Relaxed structures: amorphous SiO2/HfO2 with an oxide layer of 75% Ce and 25% Nd

Each slab has the added oxide between SiO2 below and HfO2 above. Learned potentials melted, quenched and relaxed it. DFT then relaxed only its middle, for up to 12 steps.

A slab (Ce6Hf24Nd2O111Si24), relaxed in r2SCAN:
167
Lattice="10.5 0 0 0 10.5 0 0 0 29" pbc="T T F"
O 1.223 1.496 5.098
O 0.797 4.043 5.091
O 8.543 4.627 5.067
O 10.306 6.548 5.089
O 5.775 4.204 5.327
O 3.434 2.932 5.382
O 0.224 9.252 5.426
Si 10.056 5 5.571
Si 1.808 2.898 5.707
Si 1.114 0.074 5.879
Si 7.151 4.893 5.891
O 6.842 6.506 5.923
O 2.092 7.518 5.919
O 2.669 10.062 5.932
Si 0.482 7.724 5.971
O 4.549 8.046 6.229
Si 4.738 3.371 6.285
Si 3.081 8.616 6.567
Si 5.918 7.465 6.86
O 5.706 2.26 7.055
O 0.391 0.531 7.247
O 10.038 4.964 7.202
O 1.788 3.089 7.344
O 7.397 4.171 7.337
O 6.677 8.809 7.342
O 8.363 1.619 7.432
O 4.088 4.281 7.481
O 0.072 7.45 7.546
Si 7.131 2.637 7.822
Si 9.507 0.617 8.055
O 2.691 8.867 8.132
Si 2.647 4.184 8.217
O 1.87 5.605 8.206
Si 0.286 5.98 8.227
O 5.611 6.534 8.152
O 8.942 9.605 8.159
Si 7.537 9.067 8.687
O 7.784 7.61 9.33
O 6.834 2.488 9.361
Si 6.606 6.494 9.522
O 9.563 1.162 9.569
O 2.98 3.48 9.649
O 10.114 5.999 9.688
Si 2.673 9.22 9.7
O 7.507 5.168 9.823
O 6.761 9.99 9.752
O 4.186 9.653 10.059
O 1.597 10.345 10.151
O 9.637 3.613 10.469
Si 8.996 5.093 10.517
O 2.268 7.865 10.513
O 3.626 5.623 10.759
Si 5.522 10.129 10.79
Si 9.387 2.064 10.89
Si 6.404 2.428 10.894
O 5.851 6.96 10.877
Si 3.756 4.02 10.986
O 5.366 3.66 11.143
O 5.489 1.151 11.272
O 7.878 2.166 11.609
Si 2.801 6.743 11.573
Si 1.242 0.278 11.73
O 0.057 1.436 11.815
O 8.957 5.785 11.951
Ce 10.143 7.65 12.026
O 5.685 9.265 12.169
O 2.972 3.62 12.311
O 1.508 6.209 12.344
Si 5.497 7.626 12.31
O 8.486 9.055 12.274
O 2.576 0.709 12.469
O 0.707 9.418 12.454
O 3.904 7.407 12.606
O 6.405 7.26 13.572
Ce 1.808 4.058 14.026
O 9.414 7.579 14.135
Ce 7.777 9.203 14.18
O 0.41 2.663 14.414
Nd 3.371 0.26 14.485
O 3.411 2.464 14.901
O 1.054 6.27 15.01
O 4.319 5.238 15.062
O 8.721 0.402 15.368
Si 10.119 6.888 15.45
O 5.737 0.122 15.478
Nd 6.721 5.877 15.455
O 6.112 3.245 15.558
O 1.499 0.339 15.848
O 2.999 8.819 15.833
Hf 10.391 1.524 15.947
O 9.068 5.755 15.948
Ce 3.045 6.687 16.054
Hf 7.053 1.598 16.222
O 8.712 2.777 16.206
Hf 4.235 3.561 16.246
O 7.679 8.356 16.22
O 2.178 4.264 16.251
O 5.189 7.362 16.371
O 10.442 8.179 16.433
Ce 5.281 9.187 17.323
Hf 1.749 9.497 17.481
O 10.356 0.209 17.738
O 0.392 2.695 17.669
Hf 9.012 9.109 17.704
O 3.516 0.043 17.817
Ce 8.86 4.131 17.84
O 7.05 5.408 17.767
O 7.325 10.427 17.813
O 3.63 5.34 17.904
O 6.687 2.414 18.009
O 3.628 2.757 18.047
O 0.255 5.386 18.06
O 2.963 7.908 18.168
Hf 1.902 4.083 18.316
O 0.448 8.456 18.816
O 8.553 7.701 19.005
O 5.508 7.82 19.156
Hf 3.451 1.307 19.421
Hf 0.095 1.433 19.445
Hf 7.263 1.19 19.465
O 8.887 2.554 19.475
Hf 6.988 6.444 19.457
Hf 3.79 6.592 19.453
Hf 10.456 6.714 19.513
O 1.809 0.114 19.804
O 1.774 2.677 19.798
O 8.921 0.033 19.948
O 5.331 0.477 19.884
O 1.903 5.622 19.929
O 5.341 5.354 20.028
O 8.812 5.388 19.954
O 0.09 1.331 21.596
O 3.597 1.327 21.591
O 7.102 1.328 21.591
O 0.1 6.583 21.605
O 3.606 6.582 21.596
O 7.101 6.58 21.6
O 0.098 4.057 21.794
O 3.601 4.054 21.782
O 7.1 4.053 21.791
O 0.096 9.302 21.797
O 3.596 9.302 21.79
O 7.1 9.3 21.792
Hf 1.851 5.173 22.08
Hf 5.351 5.171 22.079
Hf 8.848 5.172 22.086
Hf 1.846 10.419 22.079
Hf 5.349 10.416 22.073
Hf 8.846 10.42 22.08
Hf 0.096 2.584 23.18
Hf 3.599 2.584 23.172
Hf 7.097 2.58 23.177
Hf 0.098 7.836 23.19
Hf 3.599 7.833 23.183
Hf 7.098 7.832 23.186
O 1.846 1.292 23.547
O 5.349 1.288 23.542
O 8.844 1.289 23.553
O 1.851 3.733 23.602
O 5.345 3.73 23.603
O 8.846 3.731 23.61
O 1.857 6.541 23.555
O 5.349 6.538 23.556
O 8.847 6.54 23.562
O 1.848 8.984 23.61
O 5.348 8.982 23.606
O 8.846 8.983 23.614

A slab (Ce6Hf24Nd2O111Si24), relaxed in r2SCAN:
167
Lattice="10.5 0 0 0 10.5 0 0 0 30" pbc="T T F"
O 5.078 5.465 5.523
O 4.267 8.167 5.469
O 4.216 2.88 5.597
O 3.462 0.288 5.712
O 9.48 2.924 5.909
O 1.594 2.156 5.991
O 6.843 3.628 5.961
Si 5.203 6.975 6.148
O 1.657 8.867 6.108
Si 5.261 3.991 6.222
Si 3.259 9.254 6.219
O 10.28 0.239 6.344
Si 3.172 1.799 6.268
O 6.788 7.422 6.25
O 8.656 5.58 6.432
Si 0.085 1.847 6.54
Si 8.335 3.964 6.536
O 9.494 8.159 6.48
Si 0.212 9.227 6.831
Si 8.275 7.118 6.912
O 4.516 6.729 7.588
O 4.916 3.97 7.835
O 3.715 9.208 7.79
O 3.427 1.845 7.879
O 0.013 2.103 8.142
O 8.313 3.641 8.117
O 0.502 9.185 8.45
O 8.092 7.309 8.533
Si 3.869 7.798 8.587
Si 4.4 2.756 8.808
Si 9.313 2.744 9.01
O 2.362 7.375 9.015
O 5.733 1.923 9.203
Si 1.144 8.278 9.574
O 8.34 1.654 9.694
O 10.386 7.324 10.03
Si 8.693 7.438 10.021
O 4.571 7.888 10.067
O 3.598 2.997 10.159
O 10.1 3.539 10.216
Si 6.863 1.888 10.389
O 3.887 5.439 10.496
O 8.155 8.846 10.584
O 1.574 9.292 10.713
O 1.216 1.479 10.872
O 8.441 6.222 11.04
O 6.68 0.488 11.233
Si 3.387 4.114 11.297
Si 4.152 6.826 11.262
Si 0.617 2.901 11.355
O 6.82 3.115 11.403
O 1.73 4.135 11.46
Si 1.802 0.134 11.575
Si 7.594 9.784 11.776
O 3.366 0.247 11.87
Ce 10.291 5.894 12.099
O 2.851 7.05 12.215
O 5.466 6.645 12.252
O 4.151 3.967 12.677
O 6.51 9.045 12.736
O 8.848 10.239 12.69
O 10.401 2.881 12.77
O 10.192 7.942 12.854
O 0.923 10.393 12.931
Nd 6.296 4.033 13.379
Si 5.861 7.721 13.436
Si 10.137 9.464 13.37
Ce 4.555 0.275 13.619
O 9.05 5.119 13.695
O 4.461 8.321 14.003
O 6.019 1.679 14.128
O 0.967 5.821 14.113
O 2.813 1.659 14.311
Hf 2.808 6.951 14.295
O 6.848 6.999 14.45
Nd 0.047 1.857 14.806
Si 10.113 5.282 14.915
O 10.089 9.763 14.952
O 1.962 8.344 15.306
O 3.971 5.937 15.472
O 6.825 3.7 15.724
O 10.473 4.032 15.849
O 6.904 9.69 15.8
O 4.236 0.244 15.883
Si 3.048 1.374 15.888
O 9.544 6.392 15.997
O 8.657 1.595 16.102
O 1.572 0.743 16.328
Ce 6.706 1.276 16.307
Ce 7.675 7.89 16.356
Hf 0.946 9.352 16.596
O 3.493 2.594 16.812
Si 6.808 4.433 17.135
O 6.622 6.034 17.142
O 1.824 6.194 17.273
O 9.685 8.814 17.386
Ce 4.011 6.05 17.629
Hf 0.054 5.719 17.684
O 5.493 3.93 18.014
O 4.553 8.089 18.02
O 8.034 4.013 18.171
O 1.923 8.818 18.368
O 5.192 0.8 18.485
O 7.479 8.344 18.595
O 10.34 0.838 18.691
O 7.818 0.889 18.706
O 0.206 4.037 18.714
O 2.64 0.926 18.836
Hf 3.898 2.539 18.812
O 3.032 4.357 18.946
Hf 3.85 9.718 18.912
Hf 9.273 2.526 19.099
Hf 9.022 9.708 19.074
O 10.403 6.818 19.313
O 5.272 6.246 19.857
Hf 6.422 0.833 20.227
Ce 6.487 4.481 20.169
Hf 6.462 7.825 20.238
Hf 1.305 7.912 20.201
Hf 1.221 0.796 20.27
O 5.321 2.572 20.349
Hf 1.534 4.233 20.281
O 0.028 9.512 20.433
O 5.285 9.55 20.355
O 0.117 2.522 20.605
O 2.636 2.576 20.722
O 7.918 2.59 20.659
O 2.26 6.154 20.732
O 7.725 6.208 20.746
O 2.645 9.579 20.706
O 7.81 9.673 20.763
O 1.401 0.872 22.388
O 6.651 0.869 22.389
O 1.401 4.37 22.39
O 6.649 4.371 22.39
O 1.401 7.871 22.387
O 6.652 7.867 22.387
O 3.929 0.872 22.589
O 9.181 0.868 22.588
O 3.929 4.374 22.588
O 9.179 4.366 22.589
O 3.93 7.872 22.586
O 9.18 7.869 22.586
Hf 2.819 2.622 22.873
Hf 8.068 2.617 22.874
Hf 2.818 6.123 22.873
Hf 8.069 6.118 22.873
Hf 2.819 9.62 22.873
Hf 8.069 9.62 22.873
Hf 0.157 0.867 23.976
Hf 5.404 0.87 23.975
Hf 0.155 4.366 23.976
Hf 5.404 4.371 23.976
Hf 0.154 7.867 23.974
Hf 5.406 7.87 23.974
O 1.452 2.619 24.346
O 6.699 2.619 24.345
O 1.453 6.121 24.347
O 6.703 6.122 24.347
O 1.452 9.619 24.346
O 6.701 9.622 24.345
O 4.259 2.623 24.401
O 9.511 2.616 24.401
O 4.261 6.124 24.4
O 9.512 6.117 24.398
O 4.261 9.62 24.4
O 9.511 9.617 24.4

A slab (Ce6Hf24Nd2O111Si24), relaxed in r2SCAN:
167
Lattice="10.5 0 0 0 10.5 0 0 0 29" pbc="T T F"
O 6.141 0.869 5.08
O 4.824 8.987 5.201
O 6.362 3.542 5.307
O 5.346 5.989 5.258
O 8.602 1.873 5.367
O 3.577 0.885 5.701
Si 7.016 2.098 5.707
Si 4.957 0.007 5.808
O 0.947 1.643 5.841
O 10.083 3.88 5.83
O 1.465 5.712 5.935
O 9.335 6.486 5.891
Si 5.143 7.518 5.868
Si 9.977 2.309 6.176
Si 5.979 4.816 6.237
O 6.708 7.78 6.348
Si 10.425 5.354 6.386
Si 2.174 0.802 6.521
O 1.809 9.721 6.493
O 3.753 7.246 6.731
Si 7.979 6.825 6.767
O 7.331 5.355 6.956
Si 2.366 6.455 7.085
O 6.782 2.084 7.32
O 5.356 10.391 7.406
O 5.014 4.557 7.517
O 1.222 7.476 7.631
O 9.706 1.882 7.722
Si 1.21 9.049 7.84
O 10.347 5.186 8.002
O 2.41 1.189 8.117
O 8.545 7.534 8.086
O 10.334 9.829 8.116
Si 6.513 0.741 8.177
O 2.702 5.34 8.212
O 7.905 10.429 8.195
Si 9.359 0.531 8.557
Si 4.13 4.897 8.833
O 2.066 9.332 9.181
Si 2.506 0.354 9.543
Si 10.398 5.233 9.619
Si 8.678 7.544 9.711
O 6.33 0.959 9.759
O 3.624 3.658 9.765
O 4.843 6.028 9.767
O 4.001 0.258 9.998
O 9.445 0.897 10.107
O 9.045 4.431 10.09
O 10.145 6.828 10.096
O 1.216 4.718 10.427
O 7.609 6.55 10.416
O 8.531 8.984 10.407
O 1.654 0.896 10.811
Si 5.272 0.502 10.93
Si 2.634 4.096 11.015
Si 7.872 5.073 11.03
O 6.328 4.435 11.086
Si 8.95 10.338 11.226
Si 5.085 5.574 11.33
O 3.591 5.155 11.807
O 5.179 1.812 11.852
O 5.494 9.714 11.867
O 2.383 2.954 12.073
O 10.136 9.914 12.231
O 8.055 0.708 12.271
Si 1.98 1.416 12.347
O 2.614 8.194 12.449
O 8.352 4.721 12.53
O 5.68 6.508 12.489
Ce 0.644 7.891 12.644
Ce 6.781 2.643 12.893
O 8.672 7.515 12.997
O 3.017 0.479 13.157
O 0.774 1.535 13.422
Ce 4.191 9.144 13.572
O 0.36 6.134 13.706
Hf 9.542 0.672 13.939
O 5.372 3.428 14.027
Hf 9.032 5.612 14.245
Si 5.733 6.611 14.155
O 8.556 2.437 14.318
O 6.419 8.155 14.346
Si 8.04 8.277 14.278
O 0.613 9.266 14.615
O 4.271 6.951 14.661
O 8.385 9.756 14.697
O 6.867 5.673 14.812
O 5.83 0.793 15.389
O 8.832 7.341 15.403
O 3.038 2.394 15.615
O 3.622 9.754 15.648
Ce 1.943 0.729 15.706
O 10.081 1.124 15.92
Hf 5.034 2.647 15.854
O 9.614 4.68 15.932
Hf 8.86 2.818 16.339
Hf 10.384 8.428 16.289
O 6.979 3.301 16.367
O 4.727 4.375 16.871
Ce 5.393 10.056 17.086
O 0.901 6.967 17.283
O 1.091 9.689 17.343
Ce 6.634 5.275 17.51
O 9.025 9.228 17.483
O 4.862 1.563 17.708
Nd 3.045 5.547 17.776
O 5.089 6.783 17.814
O 8.396 1.501 17.915
O 1.232 1.65 17.883
O 8.333 6.726 17.899
Hf 10.08 0.407 18.237
O 8.813 4.033 18.243
Hf 10.055 5.64 18.159
O 1.049 4.441 18.585
O 3.915 9.271 18.602
O 6.619 9.118 18.843
O 6.411 3.855 19.25
O 3.383 3.837 19.257
Hf 8.385 8.175 19.362
Nd 1.651 8.543 19.374
Hf 4.848 2.501 19.501
Hf 1.624 2.726 19.487
Hf 5.067 7.862 19.511
Hf 8.097 2.659 19.562
O 10.018 9.538 19.737
O 10.116 1.802 19.928
O 10.092 6.739 19.853
O 3.217 6.842 19.858
O 3.134 1.414 20.043
O 6.601 1.417 20.042
O 6.771 6.819 20.025
O 1.404 2.702 21.633
O 4.898 2.705 21.631
O 8.406 2.702 21.63
O 1.403 7.951 21.628
O 4.898 7.954 21.628
O 8.406 7.952 21.625
O 1.407 0.175 21.823
O 4.906 0.179 21.822
O 8.407 0.177 21.824
O 1.409 5.424 21.824
O 4.905 5.428 21.823
O 8.408 5.426 21.818
Hf 3.156 1.296 22.116
Hf 6.657 1.294 22.114
Hf 10.158 1.293 22.116
Hf 3.156 6.545 22.114
Hf 6.658 6.543 22.109
Hf 10.158 6.543 22.111
Hf 1.407 3.958 23.217
Hf 4.906 3.961 23.214
Hf 8.408 3.96 23.211
Hf 1.406 9.207 23.213
Hf 4.905 9.21 23.212
Hf 8.407 9.206 23.211
O 3.155 2.669 23.587
O 6.655 2.669 23.582
O 10.157 2.666 23.586
O 3.159 5.111 23.644
O 6.659 5.109 23.638
O 10.155 5.109 23.64
O 3.154 7.918 23.584
O 6.656 7.918 23.577
O 10.156 7.915 23.58
O 3.157 10.36 23.642
O 6.656 10.358 23.641
O 10.157 10.356 23.642

A slab (Ce6Hf24Nd2O111Si24), relaxed in r2SCAN:
167
Lattice="10.5 0 0 0 10.5 0 0 0 29" pbc="T T F"
O 1.266 4.502 5.017
O 0.423 7.21 5.125
O 9.204 5.132 5.194
O 2.024 1.841 5.342
O 6.231 4.824 5.382
O 1.295 9.807 5.41
O 7.524 7.031 5.45
O 6.347 9.361 5.531
Si 0.225 5.643 5.581
O 9.134 9.117 5.565
O 3.734 3.728 5.726
Si 2.143 3.384 5.846
Si 7.704 5.474 5.788
Si 0.193 8.676 5.85
O 3.873 10.435 5.934
Si 7.675 8.526 6.012
Si 2.305 0.413 6.076
Si 4.957 4.532 6.41
Si 5.14 9.681 6.607
O 4.251 5.845 7.048
O 0.579 5.734 7.175
O 7.866 5.01 7.337
O 4.654 8.32 7.346
O 1.551 3.405 7.388
O 0.396 8.59 7.442
O 5.615 3.677 7.627
O 7.579 8.41 7.637
O 2.048 0.667 7.659
O 5.914 10.472 7.808
O 7.849 2.363 8.076
Si 4.088 7.032 8.136
Si 7.139 3.821 8.156
Si 1.022 4.642 8.299
O 2.556 7.418 8.486
Si 7.001 9.549 8.632
Si 1.189 8.236 8.79
O 10.365 1.445 8.935
Si 1.319 0.702 9.099
O 8.232 10.477 9.07
Si 8.748 1.495 9.178
O 9.996 4.647 9.158
O 5.122 6.645 9.319
O 2.035 4.989 9.496
O 7.93 6.719 9.575
O 1.207 9.646 9.557
O 7.331 4.294 9.672
Si 8.632 5.27 9.855
O 6.38 8.835 9.921
O 0.703 7.184 10.006
Si 6.448 7.21 10.091
O 2.298 1.383 10.187
O 8.465 2.017 10.675
Si 1.614 6.007 10.739
O 8.745 5.287 11.482
O 3.702 9.921 11.508
Si 2.781 0.742 11.638
O 2.931 6.344 11.604
O 6.268 7.02 11.658
O 0.741 5.233 11.857
Si 8.444 2.308 12.26
O 1.39 0.448 12.462
Si 9.881 4.761 12.526
O 3.447 1.877 12.621
O 9.885 3.117 12.588
O 7.202 3.24 12.74
Ce 5.098 8.928 12.848
O 8.492 0.942 13.104
O 4.849 5.302 13.159
Si 3.39 6.061 13.19
O 5.734 0.301 13.297
Ce 6.931 5.687 13.354
O 3.478 7.588 13.781
O 9.289 5.282 13.918
Ce 1.509 1.815 14.06
Ce 5.42 2.279 14.089
O 2.463 5.137 14.118
O 6.552 7.667 14.116
Si 8.485 0.772 14.754
O 8.417 9.689 15.116
O 9.835 1.536 15.241
O 3.779 2.876 15.217
O 6.496 4.216 15.247
O 2.01 0.337 15.404
O 7.165 1.452 15.435
O 4.831 9.319 15.417
O 1.156 3.07 15.885
Ce 2.706 8.819 15.887
Nd 9.548 4.075 15.998
Hf 2.635 4.445 16.042
Ce 6.781 8.784 16.083
O 0.91 5.551 16.276
O 4.525 5.81 16.291
O 7.317 6.338 16.316
O 0.777 8.396 16.342
Si 6.064 5.268 16.384
Nd 0.752 1.151 17.506
Hf 0.496 6.913 17.684
O 9.145 2.656 17.789
O 2.782 2.334 17.946
O 2.623 7.502 17.869
O 9.151 7.832 17.88
O 2.816 10.146 17.948
O 6.133 4.935 18.007
O 6.145 10.224 17.978
O 5.953 2.28 18.116
O 2.817 4.903 18.058
O 9.461 5.289 18.069
O 5.963 7.568 18.104
O 9.291 10.471 18.072
Hf 7.737 1.249 18.437
Hf 4.28 1.175 18.491
Hf 4.223 6.383 18.492
Hf 7.772 6.474 18.526
O 0.687 2.586 19.444
O 0.68 7.876 19.504
Hf 2.404 3.647 19.609
Hf 9.594 3.816 19.587
Hf 2.417 8.998 19.596
Hf 9.493 9.15 19.577
Hf 6.006 3.655 19.697
Hf 5.984 9.008 19.667
O 7.791 2.62 19.927
O 4.188 7.889 19.867
O 7.738 7.916 19.939
O 4.245 2.587 19.982
O 0.796 10.312 20.025
O 0.796 5.026 20.071
O 7.721 5.148 20.067
O 4.417 5.159 20.073
O 4.324 10.408 20.082
O 7.693 10.449 20.085
O 2.522 3.983 21.735
O 6.025 3.975 21.738
O 9.522 3.978 21.735
O 2.517 9.229 21.735
O 6.023 9.226 21.74
O 9.513 9.229 21.738
O 2.522 1.254 21.937
O 6.022 1.25 21.944
O 9.52 1.254 21.939
O 2.52 6.506 21.921
O 6.019 6.5 21.928
O 9.517 6.503 21.925
Hf 0.769 0.139 22.224
Hf 4.27 0.139 22.231
Hf 7.771 0.136 22.232
Hf 0.768 5.388 22.213
Hf 4.268 5.386 22.219
Hf 7.769 5.384 22.219
Hf 2.522 2.725 23.321
Hf 6.024 2.721 23.325
Hf 9.524 2.724 23.323
Hf 2.518 7.97 23.314
Hf 6.02 7.967 23.319
Hf 9.518 7.968 23.317
O 0.771 4.014 23.686
O 4.269 4.013 23.691
O 7.774 4.012 23.693
O 0.77 6.818 23.741
O 4.266 6.818 23.745
O 7.769 6.816 23.745
O 0.765 9.259 23.689
O 4.265 9.257 23.693
O 7.768 9.256 23.698
O 0.773 1.573 23.752
O 4.271 1.573 23.757
O 7.773 1.571 23.76

A slab (Ce6Hf24Nd2O111Si24), relaxed in r2SCAN:
167
Lattice="10.5 0 0 0 10.5 0 0 0 30" pbc="T T F"
O 4.432 2.27 5.44
O 1.666 3.479 5.557
O 6.175 0.134 5.725
O 9.395 3.806 5.784
O 7.003 2.709 5.858
O 8.606 9.774 6.109
Si 5.783 1.675 6.167
Si 3.135 2.977 6.173
O 7.207 5.324 6.4
O 6.801 7.912 6.382
O 0.163 8.031 6.432
Si 0.353 3.848 6.508
Si 7.929 3.869 6.511
Si 7.053 9.508 6.551
O 0.58 0.2 6.665
O 3.737 4.37 6.738
Si 10.016 9.482 6.848
O 2.503 6.864 6.885
O 0.433 5.36 7.125
O 2.725 1.775 7.178
Si 6.63 6.561 7.287
Si 0.928 6.899 7.338
Si 3.577 5.791 7.484
O 5.041 6.431 7.575
Si 1.262 1.297 7.668
O 0.365 2.667 7.655
O 5.627 1.62 7.801
O 8.175 3.65 8.097
O 6.676 9.743 8.124
O 9.646 9.429 8.416
O 7.392 6.573 8.732
Si 6.426 0.661 8.859
O 2.892 5.455 8.915
O 0.65 7.372 8.893
O 1.536 0.612 9.097
O 7.923 1.244 9.122
Si 7.985 2.827 9.453
Si 10.313 8.555 9.61
O 0.737 4.782 10.024
O 5.516 0.427 10.174
Si 7.958 6.817 10.194
O 6.708 3.228 10.306
Si 2.325 5.003 10.35
O 9.339 2.983 10.361
O 9.021 7.99 10.403
O 4.744 8.313 10.441
O 4.85 5.523 10.637
Si 1.634 0.169 10.68
O 8.734 5.479 10.698
O 0.788 9.266 10.661
O 2.926 3.592 10.853
Si 9.968 4.411 10.873
Si 4.746 9.81 11.098
O 3.198 10.363 11.173
Si 5.168 6.955 11.262
O 6.827 7.006 11.34
Ce 4.91 3.464 11.496
O 2.313 6.081 11.592
O 0.845 1.169 11.661
O 10.046 4.248 12.457
O 5.675 9.647 12.451
O 8.188 0.068 12.58
Ce 9.468 1.805 12.63
O 4.467 7.049 12.726
O 6.198 4.66 13.026
Si 3.082 6.237 13.056
Nd 8.205 5.582 13.193
O 5.34 2.277 13.291
Si 7.115 9.568 13.259
O 7.83 8.09 13.579
O 3.447 4.783 13.721
O 7.948 3.08 13.823
Si 6.346 3.33 14.053
O 2.265 7.172 14.134
O 10.463 2.122 14.406
O 6.887 10.029 14.819
O 0.194 9.163 15.234
O 8.923 5.93 15.382
O 5.907 3.774 15.545
Ce 8.859 8.265 15.63
Si 0.787 2.411 15.719
O 1.717 1.085 15.84
O 1.415 3.924 15.781
Nd 3.78 4.464 15.938
Ce 1.954 8.166 15.933
O 3.576 9.924 16.526
Ce 5.94 10.314 16.729
Ce 10.061 4.98 16.91
O 3.34 6.729 16.948
O 0.108 7.222 16.892
O 7.17 8.259 16.931
Si 2.82 0.791 16.957
O 10.364 2.503 17.048
O 7.083 1.377 17.096
O 3.756 2.108 17.054
O 2.188 0.615 18.482
O 1.05 5.547 18.546
O 8.815 6.157 18.646
O 1.907 8.404 18.637
O 5.374 8.775 18.629
O 5.408 3.447 18.749
O 8.837 3.552 18.68
O 9.012 8.683 18.74
O 5.519 6.229 18.758
Hf 3.805 7.467 18.847
O 5.363 0.875 18.862
Hf 7.169 7.569 18.915
O 8.904 0.974 18.953
Hf 7.141 2.199 19.017
O 1.898 3.131 18.975
Hf 10.491 2.284 19.105
Hf 0.115 7.447 19.059
Hf 3.758 2.295 19.2
Hf 1.792 4.723 20.297
Hf 5.443 4.857 20.257
Hf 8.806 4.883 20.305
Hf 1.952 9.972 20.261
Hf 5.401 10.04 20.344
Hf 8.956 10.04 20.309
O 3.432 6.232 20.439
O 7.156 8.954 20.427
O 7.137 3.713 20.538
O 0.23 8.927 20.542
O 3.663 8.912 20.467
O 0.006 3.679 20.599
O 3.688 3.767 20.602
O 0.309 0.94 20.663
O 7.095 0.988 20.743
O 7.177 6.272 20.723
O 3.59 0.962 20.756
O 0.1 6.25 20.759
O 1.881 5.094 22.402
O 5.38 5.097 22.4
O 8.89 5.096 22.401
O 1.882 10.345 22.401
O 5.384 10.348 22.401
O 8.89 10.344 22.401
O 1.882 2.373 22.597
O 5.378 2.376 22.594
O 8.879 2.373 22.599
O 1.878 7.623 22.6
O 5.378 7.624 22.597
O 8.876 7.622 22.599
Hf 0.13 1.26 22.884
Hf 3.63 1.261 22.884
Hf 7.128 1.263 22.885
Hf 0.128 6.51 22.887
Hf 3.627 6.512 22.886
Hf 7.127 6.511 22.887
Hf 1.881 3.846 23.986
Hf 5.379 3.847 23.984
Hf 8.882 3.846 23.985
Hf 1.879 9.097 23.986
Hf 5.379 9.098 23.986
Hf 8.879 9.096 23.986
O 0.131 2.7 24.408
O 3.631 2.701 24.41
O 7.127 2.701 24.41
O 0.132 5.141 24.361
O 3.629 5.142 24.359
O 7.13 5.14 24.356
O 0.127 7.95 24.411
O 3.63 7.952 24.411
O 7.125 7.95 24.413
O 0.131 10.39 24.359
O 3.629 10.392 24.357
O 7.131 10.391 24.355
